Relaxed surfaces of Mg4Ni6Ge2AsO16 (C2/m)

Miller indices refer to the conventional cell with roughly a = 10.2 Å, b = 5.9 Å, c = 10.1 Å, beta = 109.7°. A slab's termination, or an adsorbate's site, needn't be the most stable one. Unless it was free, the lattice is the bulk crystal's, which may come from another functional.

A (20-3) slab (4 As, 8 Ge, 16 Mg, 24 Ni and 64 O atoms, net moment 0.2 μB), relaxed in r2SCAN with the first 41 atoms held:
116
Lattice="5.8609 0 0 -2.9304 15.3061 0 0 0 27.173" pbc="T T F"
O 0 7.81 11.439
Mg 0 1.635 11.605
Ni -1.465 9.288 11.605
Ni 1.465 9.288 11.605
O 2.93 10.766 11.77
O 1.47 3.073 11.999
O 4.39 3.073 11.999
O 0 10.724 12.029
Ge 0 15.205 12.177
Mg 0 4.443 12.358
Ni -1.485 12.156 12.46
Ni 1.485 12.156 12.46
O 1.3 6.033 12.823
O 4.561 6.033 12.823
O 0 13.531 12.805
O 2.93 13.558 12.84
As 0 7.282 13.209
Mg 2.93 7.282 13.209
O 0 1.032 13.614
O 2.93 1.005 13.578
O -1.3 8.531 13.595
O 1.3 8.531 13.595
Ni 1.485 2.408 13.958
Ni 4.376 2.408 13.958
Mg 0 10.12 14.061
Ge 2.93 14.664 14.241
O 0 3.839 14.389
O -1.47 11.49 14.42
O 1.47 11.49 14.42
O 2.93 3.798 14.648
Ni 1.465 5.276 14.814
Ni 4.396 5.276 14.814
Mg 0 12.929 14.814
O 0 6.753 14.979
O 2.93 6.712 15.239
O -1.47 14.367 15.208
O 1.47 14.367 15.208
Ge 2.93 11.193 15.386
Mg 2.93 0.431 15.567
Ni -1.446 8.143 15.669
Ni 1.446 8.143 15.669
O 2.93 9.357 7.217
O 0 9.115 7.426
Ge 0 7.272 7.558
Ni -1.418 10.383 7.616
Ni 1.418 10.383 7.616
Mg 2.93 2.843 7.91
O 1.483 4.09 8.002
O 4.378 4.09 8.002
O 0 11.944 8.101
O 2.93 11.941 8.283
Mg 2.93 5.579 8.403
Ni -1.4 13.363 8.507
Ni 1.4 13.363 8.507
O 0 14.78 8.616
O 1.511 6.995 8.79
O 4.35 6.995 8.79
Ge 0 3.871 8.92
Mg 2.93 8.413 8.936
O 2.93 14.696 8.902
Ni 1.497 0.742 9.238
Ni 4.364 0.742 9.238
O 0 2.154 9.541
O 2.93 2.155 9.72
O -1.629 10.077 9.696
O 1.629 10.077 9.696
Mg 0 11.307 10.013
As 2.93 11.311 9.987
O 0 4.972 10.354
O 2.93 5.011 10.426
O -1.631 12.565 10.437
O 1.631 12.565 10.437
Ni 1.448 6.416 10.674
Ni 4.413 6.416 10.674
Mg 2.93 14.141 10.884
Ge 2.93 3.352 11.045
O 2.93 7.878 11.22
O 1.46 0.195 11.252
O 4.401 0.195 11.252
O 2.93 9.516 15.934
O 1.637 2.015 16.009
O 4.224 2.015 16.009
O 0 9.563 16.03
Mg 0 3.264 16.398
As 2.93 3.269 16.428
O 1.629 4.514 16.712
O 4.232 4.514 16.712
O 2.93 12.354 16.728
O 0 12.348 16.808
Ni -1.473 13.706 17.147
Ni 1.473 13.706 17.147
Mg 2.93 6.165 17.424
Ge 0 10.647 17.495
O 1.501 7.566 17.58
O 4.36 7.566 17.58
O 0 15.144 17.557
O 2.93 15.142 17.7
Mg 2.93 9.027 17.948
Ni 1.44 1.327 18.083
Ni 4.421 1.327 18.083
O 2.93 2.72 18.169
O 0 2.756 18.322
O -1.499 10.424 18.365
O 1.499 10.424 18.365
Ge 0 7.309 18.728
Mg 2.93 11.773 18.702
Ni 1.422 4.238 18.806
Ni 4.439 4.238 18.806
O 0 5.51 19.027
O 2.93 5.282 19.173
O -1.682 13.326 19.215
O 1.682 13.326 19.215
As 2.93 14.673 19.444
Mg 0 14.518 19.544
O 1.329 0.408 19.922
O 4.532 0.408 19.922

A (20-3) slab (4 As, 8 Ge, 16 Mg, 24 Ni and 64 O atoms, net moment 1.1 μB), relaxed in r2SCAN with the first 41 atoms held:
116
Lattice="5.8609 0 0 -2.9304 15.3061 0 0 0 27.0537" pbc="T T F"
O 0 3.484 11.288
O 2.93 3.443 11.547
O -1.47 11.098 11.516
O 1.47 11.098 11.516
Ge 2.93 7.924 11.694
Mg 0 12.468 11.875
Ni 1.446 4.874 11.978
Ni 4.415 4.874 11.978
O 2.93 6.249 12.322
O -1.3 14.057 12.341
O 1.3 14.057 12.341
O 0 6.276 12.358
Mg 0 0 12.727
As 2.93 0 12.727
O 1.631 1.249 13.112
O 4.23 1.249 13.112
O 2.93 9.03 13.096
O 0 9.057 13.131
Ni -1.485 10.432 13.476
Ni 1.485 10.432 13.476
Mg 2.93 2.838 13.578
Ge 0 7.383 13.759
O 1.46 4.208 13.937
O 4.401 4.208 13.937
O 0 11.863 13.906
O 2.93 11.822 14.166
Mg 2.93 5.647 14.331
Ni -1.465 13.3 14.331
Ni 1.465 13.3 14.331
O 0 14.778 14.497
O 1.46 7.085 14.725
O 4.401 7.085 14.725
O 2.93 14.737 14.756
Ge 0 3.911 14.903
Mg 2.93 8.456 15.084
Ni 1.485 0.862 15.187
Ni 4.376 0.862 15.187
O 0 2.237 15.531
O -1.631 10.045 15.55
O 1.631 10.045 15.55
O 2.93 2.264 15.567
Ge 2.93 0.096 7.294
O 2.93 8.779 7.253
Mg 2.93 10.731 7.34
O -1.486 12.127 7.506
O 1.486 12.127 7.506
O 2.93 5.118 7.606
O 0 4.693 7.803
Ni 1.421 6.103 7.977
Ni 4.44 6.103 7.977
Mg 2.93 13.479 7.998
O -1.502 15.058 8.291
O 1.502 15.058 8.291
O 0 7.426 8.434
Ge 0 11.846 8.427
Ni -1.614 8.771 8.696
Ni 1.614 8.771 8.696
Mg 0 1.187 8.772
O 0 10.165 9.033
O 1.296 2.724 9.193
O 4.565 2.724 9.193
Mg 2.93 4.023 9.263
O 2.93 10.281 9.274
As 0 4.02 9.431
O 0 13.007 9.848
O 1.304 5.247 9.957
O 4.557 5.247 9.957
O 2.93 13.083 9.984
Ni -1.437 14.429 10.249
Ni 1.437 14.429 10.249
Mg 0 6.839 10.389
Ge 2.93 11.4 10.592
O 0 0.571 10.734
O -1.469 8.209 10.746
O 1.469 8.209 10.746
O 2.93 0.536 10.955
Mg 0 9.645 11.034
Ni 1.462 2.065 11.109
Ni 4.399 2.065 11.109
Mg 0 11.298 15.924
As 2.93 11.296 15.951
O 0 5.015 16.296
O 2.93 5.081 16.311
O -1.63 12.548 16.25
O 1.63 12.548 16.25
Ni 1.434 6.414 16.679
Ni 4.427 6.414 16.679
Ge 2.93 3.411 16.946
Mg 2.93 14.147 16.935
O 1.446 0.28 17.139
O 4.415 0.28 17.139
O 2.93 7.855 17.077
O 0 7.855 17.225
Mg 0 1.763 17.505
Ni -1.44 9.351 17.601
Ni 1.44 9.351 17.601
O 2.93 10.749 17.702
O 1.49 3.129 17.9
O 4.371 3.129 17.9
O 0 10.788 17.854
Ge 0 15.22 18.104
Ni -1.44 12.237 18.35
Ni 1.44 12.237 18.35
Mg 0 4.447 18.563
O 0 13.557 18.589
O 2.93 13.322 18.704
O 1.255 6.058 18.753
O 4.606 6.058 18.753
As 0 7.402 18.975
Mg 2.93 7.252 19.076
O -1.328 8.45 19.442
O 1.328 8.45 19.442
O 2.93 1.006 19.498
Ni 1.607 2.306 19.768
Ni 4.254 2.306 19.768
O 0 3.122 20.102

A (20-1) slab (4 As, 8 Ge, 16 Mg, 24 Ni and 64 O atoms, net moment 2 μB), relaxed in r2SCAN with the first 71 atoms held:
116
Lattice="5.8609 0 0 -2.9304 9.7064 0 0 0 35.1925" pbc="T T F"
Ni 1.485 2.273 11.597
Ni 4.376 2.273 11.597
Mg 0 7.014 11.559
O 2.93 0.774 11.999
O 0 0.915 12.22
O -1.47 5.749 12.196
O 1.47 5.749 12.196
Mg 0 4.409 12.852
Ni -1.465 9.262 12.852
Ni 1.465 9.262 12.852
O 1.47 3.07 13.507
O 4.39 3.07 13.507
O 0 7.904 13.483
O 2.93 8.044 13.704
Mg 0 1.804 14.144
Ni -1.485 6.545 14.106
Ni 1.485 6.545 14.106
Ge 2.93 3.486 14.428
O 2.93 5.242 14.748
O 1.3 0.304 14.845
O 4.561 0.304 14.845
O 0 5.286 14.757
Mg 0 8.818 15.382
As 2.93 8.818 15.382
O -1.631 7.626 15.918
O 1.631 7.626 15.918
O 2.93 2.645 16.007
O 0 2.689 16.015
Ge 0 4.445 16.335
Mg 2.93 6.126 16.62
Ni 1.446 1.385 16.657
Ni 4.415 1.385 16.657
O 2.93 9.592 17.059
O 2.93 0.026 17.281
O -1.46 4.861 17.256
O 1.46 4.861 17.256
Mg 2.93 3.521 17.912
Ni -1.465 8.374 17.912
Ni 1.465 8.374 17.912
O 2.93 7.016 18.543
O 1.46 2.182 18.568
O 4.401 2.182 18.568
O 0 7.156 18.765
Mg 2.93 0.916 19.204
Ni -1.446 5.657 19.166
Ni 1.446 5.657 19.166
Ge 0 2.597 19.489
O 0 4.354 19.809
O 2.93 4.398 19.817
O -1.3 9.122 19.906
O 1.3 9.122 19.906
As 0 7.93 20.442
Mg 2.93 7.93 20.442
O -1.3 6.738 20.979
O 1.3 6.738 20.979
O 0 1.756 21.067
O 2.93 1.8 21.076
Ge 2.93 3.557 21.395
Ni 1.485 0.497 21.718
Ni 4.376 0.497 21.718
Mg 0 5.238 21.68
O 0 8.704 22.119
O 1.47 3.973 22.317
O 4.39 3.973 22.317
O 2.93 8.845 22.341
Mg 0 2.633 22.972
Ni -1.465 7.486 22.972
Ni 1.465 7.486 22.972
O 1.47 1.293 23.628
O 4.39 1.293 23.628
O 0 6.128 23.603
O 2.93 1.35 7.25
Ni 1.503 0.344 7.853
Ni 4.358 0.344 7.853
O 1.431 4.008 8.538
O 4.43 4.008 8.538
O 2.93 8.838 8.475
Mg 2.93 2.883 8.587
O 0 8.761 8.706
Ni -1.504 7.375 9.172
Ni 1.504 7.375 9.172
Ge 0 4.343 9.35
O 0 6.182 9.698
O 1.623 1.123 9.784
O 4.238 1.123 9.784
O 2.93 6.282 9.829
As 2.93 0.004 10.318
Mg 2.93 9.702 10.334
O -1.298 8.522 10.933
O 1.298 8.522 10.933
O 0 3.508 11.043
O 2.93 3.53 11.044
Ge 2.93 5.281 11.259
O 2.93 6.264 23.778
Ni 1.495 4.806 24.232
Ni 4.366 4.806 24.232
Mg 0 0.039 24.345
Ge 2.93 1.735 24.496
O 2.93 3.478 24.827
O 0 3.546 24.87
O -1.606 8.199 24.862
O 1.606 8.199 24.862
Mg 0 6.986 25.536
As 2.93 7.073 25.591
O 2.93 0.832 26.025
O -1.646 5.852 26.013
O 1.646 5.852 26.013
O 0 0.961 26.186
Ge 0 2.711 26.495
Mg 2.93 4.38 26.687
Ni -1.344 9.277 26.685
Ni 1.344 9.277 26.685
O 2.93 8.05 27.07
O 1.492 3.107 27.357
O 4.369 3.107 27.357
Mg 2.93 1.813 27.717
